Relaxed crystal structures

Li3WO4(OH) (P-1), relaxed in r2SCAN:
{"group": "P-1", "cell": {"a": 5.132, "b": 7.616, "c": 5.252, "alpha": 106.02, "beta": 97.76, "gamma": 107.93}, "sites": [["W", "2i", 0.2245, 0.2157, 0.0595], ["Li", "1b", 0, 0, 0.5], ["Li", "1c", 0, 0.5, 0], ["Li", "2i", 0.8136, 0.2983, 0.4047], ["Li", "2i", 0.4092, 0.3876, 0.6726], ["O", "2i", 0.8471, 0.0502, 0.1481], ["O", "2i", 0.5789, 0.3389, 0.0468], ["O", "2i", 0.1966, 0.4231, 0.3301], ["O", "2i", 0.4009, 0.1492, 0.3988], ["O", "2i", 0.0414, 0.2562, 0.7719], ["H", "2i", 0.4201, 0.0238, 0.3285]]}

Li3WO4(OH) (P-1), relaxed in r2SCAN:
{"group": "P-1", "cell": {"a": 4.893, "b": 7.6, "c": 5.148, "alpha": 96.93, "beta": 104.95, "gamma": 107.75}, "sites": [["W", "2i", 0.2327, 0.2188, 0.1032], ["Li", "1b", 0, 0, 0.5], ["Li", "1c", 0, 0.5, 0], ["Li", "2i", 0.821, 0.3038, 0.439], ["Li", "2i", 0.4155, 0.3752, 0.6889], ["O", "2i", 0.78, 0.0292, 0.0997], ["O", "2i", 0.5951, 0.3514, 0.085], ["O", "2i", 0.1898, 0.4131, 0.3267], ["O", "2i", 0.4014, 0.1297, 0.4337], ["O", "2i", 0.0316, 0.2553, 0.7744], ["H", "1f", 0.5, 0, 0.5], ["H", "1d", 0.5, 0, 0]]}

Li3WO4(OH) (P1), relaxed in r2SCAN:
{"group": "P1", "cell": {"a": 5.465, "b": 7.5, "c": 5.25, "alpha": 108.52, "beta": 103.36, "gamma": 102.25}, "sites": [["W", "1a", 0.232, 0.216, 0.138], ["W", "1a", 0.7554, 0.8008, 0.8606], ["Li", "1a", 0.6377, 0.1511, 0.7785], ["Li", "1a", 0.3487, 0.8759, 0.2236], ["Li", "1a", 0.8106, 0.3197, 0.4158], ["Li", "1a", 0.1709, 0.713, 0.5817], ["Li", "1a", 0.3286, 0.4002, 0.7288], ["Li", "1a", 0.6537, 0.6256, 0.2745], ["O", "1a", 0.8533, 0.0669, 0.1365], ["O", "1a", 0.1408, 0.9442, 0.8806], ["O", "1a", 0.5119, 0.3285, 0.0476], ["O", "1a", 0.4758, 0.6896, 0.9529], ["O", "1a", 0.1587, 0.4291, 0.3464], ["O", "1a", 0.8154, 0.5886, 0.6299], ["O", "1a", 0.4197, 0.1736, 0.4338], ["O", "1a", 0.5703, 0.8533, 0.5734], ["O", "1a", -0.0026, 0.2409, 0.7578], ["O", "1a", 0.9883, 0.7326, 0.2009], ["H", "1a", 0.9772, 0.1203, 0.603], ["H", "1a", 0.0001, 0.6033, 0.1014]]}

Li3HTeO5 (P-1), relaxed in r2SCAN:
{"group": "P-1", "cell": {"a": 5.206, "b": 7.675, "c": 5.241, "alpha": 104.51, "beta": 99.55, "gamma": 107.73}, "sites": [["Te", "2i", 0.2095, 0.212, 0.082], ["Li", "1b", 0, 0, 0.5], ["Li", "1c", 0, 0.5, 0], ["Li", "2i", 0.806, 0.3127, 0.4061], ["Li", "2i", 0.3989, 0.3974, 0.7038], ["O", "2i", 0.8509, 0.0538, 0.1464], ["O", "2i", 0.5671, 0.3369, 0.0591], ["O", "2i", 0.1914, 0.4268, 0.3364], ["O", "2i", 0.3925, 0.1457, 0.401], ["O", "2i", 0.0305, 0.2517, 0.7724], ["H", "2i", 0.3913, 0.0163, 0.3223]]}

Li3MoO4(OH) (P-1), relaxed in r2SCAN:
{"group": "P-1", "cell": {"a": 5.125, "b": 7.602, "c": 5.255, "alpha": 106.2, "beta": 97.76, "gamma": 107.9}, "sites": [["Mo", "2i", 0.2297, 0.2165, 0.0533], ["Li", "1b", 0, 0, 0.5], ["Li", "1c", 0, 0.5, 0], ["Li", "2i", 0.8128, 0.295, 0.4015], ["Li", "2i", 0.4082, 0.3867, 0.6648], ["O", "2i", 0.842, 0.0464, 0.1445], ["O", "2i", 0.5822, 0.3407, 0.0472], ["O", "2i", 0.1958, 0.4201, 0.3274], ["O", "2i", 0.4016, 0.1499, 0.4003], ["O", "2i", 0.0414, 0.2565, 0.7707], ["H", "2i", 0.4172, 0.0231, 0.3282]]}

Li3WO4(OH) (Cc), relaxed in r2SCAN:
{"group": "Cc", "cell": {"a": 5.308, "b": 14.043, "c": 5.613, "beta": 121.02}, "sites": [["W", "4a", 0.96, 0.1032, 0.243], ["Li", "4a", 0.0457, 0.306, 0.2508], ["Li", "4a", -0.0025, 0.7049, 0.259], ["Li", "4a", 0.1269, 0.901, 0.3177], ["O", "4a", 0.0037, 0.0013, 0.4938], ["O", "4a", -0.0143, 0.194, 0.4849], ["O", "4a", 0.0052, 0.1907, 0.0143], ["O", "4a", 0.4191, 0.1036, 0.4547], ["O", "4a", 0.5642, 0.0995, 0.028], ["H", "4a", 0.5016, 0.0402, 0.4971]]}

Li3WO4(OH) (Cc), relaxed in r2SCAN:
{"group": "Cc", "cell": {"a": 5.099, "b": 15.146, "c": 6.029, "beta": 126.36}, "sites": [["W", "4a", 0, 0.1022, 0.215], ["Li", "4a", 0.0027, 0.2991, 0.2276], ["Li", "4a", 0.0123, 0.5029, 0.2697], ["Li", "4a", 0.0841, 0.8928, 0.2857], ["O", "4a", 0.0094, 0.0049, 0.0327], ["O", "4a", 0.009, 0.1884, 0.4918], ["O", "4a", -0.0115, 0.1886, 0.0092], ["O", "4a", 0.4336, 0.0957, 0.5056], ["O", "4a", 0.5606, 0.0925, 0.0542], ["H", "4a", 0.7957, 0.2087, 0.4295]]}

Li2TaO3(OH) (I-4), relaxed in r2SCAN:
{"group": "I-4", "cell": {"a": 8.356, "c": 8.821}, "sites": [["Ta", "8g", 0.1452, 0.148, 0.1216], ["Li", "8g", 0.37, 0.0945, 0.3771], ["Li", "8g", 0.1037, 0.3795, 0.3764], ["O", "8g", 0.8867, 0.116, 0.1024], ["O", "8g", 0.3617, 0.1138, 0.1281], ["O", "8g", 0.119, 0.3676, 0.1172], ["O", "8g", 0.1183, 0.1318, 0.3482], ["H", "8g", 0.0106, 0.1252, 0.3875]]}

Li3WO4(OH) (P63mc), relaxed in r2SCAN:
{"group": "P6_3mc", "cell": {"a": 5.969, "c": 9.309}, "sites": [["W", "2b", "1/3", "2/3", 0.064], ["O", "2b", "1/3", "2/3", 0.2571], ["O", "6c", 0.494, 0.506, -0.0012], ["Li", "6c", 0.8206, 0.1794, 0.8945], ["O", "2a", 0, 0, 0.8406], ["H", "2a", 0, 0, 0.7373]]}

Li3WO4(OH) (P-1), relaxed in r2SCAN:
{"group": "P-1", "cell": {"a": 10.931, "b": 7.5, "c": 5.25, "alpha": 108.55, "beta": 103.35, "gamma": 102.23}, "sites": [["W", "2i", 0.3699, 0.2057, 0.1385], ["W", "2i", 0.1317, 0.7904, 0.8608], ["Li", "2i", 0.071, 0.1391, 0.7773], ["Li", "2i", 0.4267, 0.864, 0.223], ["Li", "2i", 0.1582, 0.3076, 0.4141], ["Li", "2i", 0.3384, 0.7007, 0.5803], ["Li", "2i", 0.4171, 0.3894, 0.7289], ["Li", "2i", 0.08, 0.6144, 0.2741], ["O", "2i", 0.1806, 0.0563, 0.1369], ["O", "2i", 0.3241, 0.9336, 0.8802], ["O", "2i", 0.5091, 0.3204, 0.0484], ["O", "2i", 0.9914, 0.6815, 0.954], ["O", "2i", 0.3329, 0.4179, 0.3481], ["O", "2i", 0.1612, 0.5772, 0.6305], ["O", "2i", 0.4639, 0.1623, 0.4331], ["O", "2i", 0.0391, 0.8422, 0.573], ["O", "2i", 0.2515, 0.23, 0.7583], ["O", "2i", 0.247, 0.7207, 0.2], ["H", "2i", 0.2415, 0.1093, 0.6036], ["H", "2i", 0.253, 0.5916, 0.0998]]}
